Relaxed crystal structures

Nb5C2 (C2/c), relaxed in r2SCAN:
{"group": "C2/c", "cell": {"a": 13.884, "b": 5.477, "c": 5.715, "beta": 107.59}, "sites": [["Nb", "4e", 0, 0.1027, 0.25], ["Nb", "8f", 0.1019, 0.4039, 0.9187], ["Nb", "8f", 0.2005, 0.094, 0.6536], ["C", "8f", 0.1501, 0.2517, 0.2888]]}

Nb5C2 (C2/c), relaxed in LDA:
{"group": "C2/c", "cell": {"a": 13.683, "b": 5.392, "c": 5.64, "beta": 107.28}, "sites": [["Nb", "4e", 0, 0.0985, 0.25], ["Nb", "8f", 0.101, 0.4051, 0.9208], ["Nb", "8f", 0.2006, 0.0941, 0.6554], ["C", "8f", 0.1499, 0.251, 0.2899]]}
